Relaxed structures: P6/mmm HfB2(11-20) on P63mc AlN(11-20)

3 cells of HfB2(11-20) on 2 of AlN(11-20), with [1-100] along [1-100]; the film is strained by −1.0% and −4.6% in the plane and +1.2% along its normal. The learned potential PET-MAD placed the film on the substrate, for up to three pairs of terminations. DFT then relaxed up to 6 Å on each side of the interface, with the rest of the substrate held and the rest of the film rigid, and the same atoms of each slab alone.

The interface (48 Al, 48 B, 24 Hf and 48 N atoms), relaxed in r2SCAN+rVV10:
168
Lattice="0 5.3721 0 -9.9436 0 0 0 0 43.2" pbc="T T F"
N -6.837 0.896 6.663
N -1.865 0.896 6.663
N -9.321 4.478 6.664
N -4.349 4.478 6.664
Al -5.074 0.734 6.835
Al -0.103 0.734 6.835
Al -7.559 4.64 6.831
Al -2.587 4.64 6.831
Al -7.456 1.804 8.147
Al -2.484 1.804 8.147
Al -4.971 3.568 8.146
Al 0.001 3.568 8.146
N -9.352 1.79 8.184
N -4.381 1.79 8.184
N -6.867 3.582 8.182
N -1.895 3.582 8.182
N -6.881 0.905 9.739
N -1.909 0.905 9.739
N -9.366 4.468 9.739
N -4.394 4.468 9.739
Al -4.981 0.891 9.758
Al -0.009 0.891 9.758
Al -7.466 4.482 9.758
Al -2.494 4.482 9.758
N -9.361 1.79 11.292
Al -7.466 1.794 11.294
N -4.389 1.79 11.292
Al -2.494 1.794 11.294
N -6.876 3.582 11.291
Al -4.98 3.579 11.294
N -1.904 3.582 11.291
Al -0.009 3.579 11.294
N -6.878 0.895 12.84
Al -4.98 0.895 12.84
N -1.906 0.895 12.84
Al -0.008 0.895 12.84
N -9.364 4.477 12.84
Al -7.466 4.477 12.84
N -4.392 4.477 12.84
Al -2.494 4.477 12.84
N -9.364 1.791 14.391
Al -7.466 1.791 14.391
N -4.392 1.791 14.391
Al -2.494 1.791 14.391
N -6.878 3.581 14.391
Al -4.98 3.581 14.391
N -1.906 3.581 14.391
Al -0.008 3.581 14.391
N -6.878 0.895 15.942
Al -4.98 0.895 15.942
N -1.906 0.895 15.942
Al -0.008 0.895 15.942
N -9.364 4.477 15.942
Al -7.466 4.477 15.942
N -4.392 4.477 15.942
Al -2.494 4.477 15.942
N -9.364 1.791 17.493
Al -7.466 1.791 17.493
N -4.392 1.791 17.493
Al -2.494 1.791 17.493
N -6.878 3.581 17.493
Al -4.98 3.581 17.493
N -1.906 3.581 17.493
Al -0.008 3.581 17.493
N -6.886 0.904 19.043
Al -4.984 0.885 19.011
N -1.893 0.899 19.044
N -4.391 4.473 19.033
Al -0.003 0.888 19.061
N -9.362 4.462 19.062
Al -7.465 4.482 19.056
Al -2.491 4.481 19.05
N -4.377 1.78 20.517
N -9.37 1.764 20.647
Al -7.483 1.822 20.581
Al -2.482 1.807 20.587
N -6.879 3.61 20.634
Al -4.974 3.557 20.577
N -1.9 3.603 20.624
Al -0.006 3.562 20.619
Al -5.015 0.855 22.02
N -6.905 0.959 22.118
N -4.383 4.465 22.099
Al -9.905 0.832 22.231
N -1.843 0.934 22.152
N -9.348 4.397 22.203
Al -7.444 4.543 22.202
Al -2.512 4.544 22.161
N -4.417 1.731 23.441
Al -2.602 1.87 23.6
Al -7.279 1.957 23.694
Al -4.848 3.484 23.689
Al -0.024 3.459 23.736
N -1.943 3.704 23.759
N -6.787 3.799 23.799
N -9.244 1.612 23.885
B -2.78 3.613 25.289
Hf -4.524 0.326 25.387
B -6.332 3.594 25.411
Hf -7.902 0.058 25.521
Hf -1.188 0.096 25.512
B -9.483 1.995 25.494
B -6.328 1.867 25.609
B -2.747 1.888 25.655
B -9.489 3.708 25.696
B -9.511 1.004 27.042
Hf -4.54 2.81 26.981
B -6.206 4.597 26.979
B -2.87 4.599 26.964
B -6.213 0.987 27.068
B -2.858 0.997 27.082
Hf -7.861 2.791 27.115
Hf -1.21 2.798 27.104
B -9.514 4.607 27.134
Hf -4.537 0.107 28.616
B -6.186 3.688 28.622
B -2.884 3.691 28.62
Hf -7.844 0.11 28.662
Hf -1.23 0.112 28.659
B -9.509 1.902 28.664
B -6.181 1.896 28.652
B -2.889 1.899 28.654
B -9.509 3.702 28.693
B -9.507 1.006 30.242
B -6.183 1.005 30.231
B -2.888 1.006 30.232
Hf -7.846 2.796 30.241
Hf -4.536 2.798 30.214
Hf -1.227 2.797 30.239
B -6.187 4.586 30.226
B -2.884 4.588 30.226
B -9.509 4.588 30.251
Hf -7.85 0.111 31.82
Hf -4.536 0.111 31.82
Hf -1.221 0.111 31.82
B -9.508 1.903 31.82
B -6.193 1.903 31.82
B -2.879 1.903 31.82
B -9.508 3.689 31.82
B -6.193 3.689 31.82
B -2.879 3.689 31.82
B -9.507 1.006 33.389
B -6.193 1.006 33.389
B -2.878 1.006 33.389
Hf -7.851 2.797 33.41
Hf -4.536 2.797 33.41
Hf -1.222 2.797 33.41
B -9.507 4.586 33.39
B -6.192 4.586 33.39
B -2.878 4.586 33.39
Hf -7.85 0.11 34.982
Hf -4.535 0.11 34.982
Hf -1.22 0.11 34.982
B -9.508 1.905 34.989
B -6.194 1.905 34.989
B -2.879 1.905 34.989
B -9.507 3.687 34.987
B -6.192 3.687 34.987
B -2.877 3.687 34.987
B -9.509 0.975 36.515
B -6.195 0.975 36.515
B -2.88 0.975 36.515
B -9.507 4.612 36.519
B -6.192 4.612 36.519
B -2.878 4.612 36.519
Hf -7.849 2.797 36.616
Hf -4.535 2.797 36.616
Hf -1.22 2.797 36.616

The strained slab of P6/mmm HfB2(11-20) alone (48 B and 24 Hf atoms), relaxed in r2SCAN+rVV10:
72
Lattice="0 5.3721 0 -9.9436 0 0 0 0 25.6" pbc="T T F"
Hf -7.847 0.107 7.16
Hf -4.533 0.107 7.16
Hf -1.218 0.107 7.16
B -9.505 1.926 7.296
B -6.19 1.926 7.296
B -2.876 1.926 7.296
B -9.505 3.659 7.296
B -6.19 3.659 7.296
B -2.876 3.659 7.296
B -9.505 0.992 8.808
B -6.19 0.992 8.808
B -2.876 0.992 8.808
Hf -7.847 2.792 8.815
Hf -4.533 2.792 8.815
Hf -1.218 2.792 8.815
B -9.505 4.592 8.808
B -6.19 4.592 8.808
B -2.876 4.592 8.808
Hf -7.847 0.106 10.425
Hf -4.533 0.106 10.425
Hf -1.218 0.106 10.425
B -9.505 1.893 10.414
B -6.19 1.893 10.414
B -2.876 1.893 10.414
B -9.505 3.692 10.414
B -6.19 3.692 10.414
B -2.876 3.692 10.414
B -9.505 1.004 12.003
B -6.19 1.004 12.003
B -2.876 1.004 12.003
Hf -7.847 2.792 12.014
Hf -4.533 2.792 12.014
Hf -1.218 2.792 12.014
B -9.505 4.581 12.003
B -6.19 4.581 12.003
B -2.876 4.581 12.003
Hf -7.847 0.106 13.588
Hf -4.533 0.106 13.588
Hf -1.218 0.106 13.588
B -9.505 1.899 13.588
B -6.19 1.899 13.588
B -2.876 1.899 13.588
B -9.505 3.685 13.588
B -6.19 3.685 13.588
B -2.876 3.685 13.588
B -9.504 1.002 15.158
B -6.19 1.002 15.158
B -2.875 1.002 15.158
Hf -7.848 2.793 15.179
Hf -4.533 2.793 15.179
Hf -1.219 2.793 15.179
B -9.504 4.582 15.159
B -6.189 4.582 15.159
B -2.875 4.582 15.159
Hf -7.847 0.106 16.75
Hf -4.532 0.106 16.75
Hf -1.218 0.106 16.75
B -9.505 1.901 16.757
B -6.191 1.901 16.757
B -2.876 1.901 16.757
B -9.504 3.683 16.756
B -6.189 3.683 16.756
B -2.874 3.683 16.756
B -9.506 0.971 18.284
B -6.192 0.971 18.284
B -2.877 0.971 18.284
B -9.504 4.607 18.287
B -6.189 4.607 18.287
B -2.875 4.607 18.287
Hf -7.846 2.792 18.385
Hf -4.532 2.792 18.385
Hf -1.217 2.792 18.385
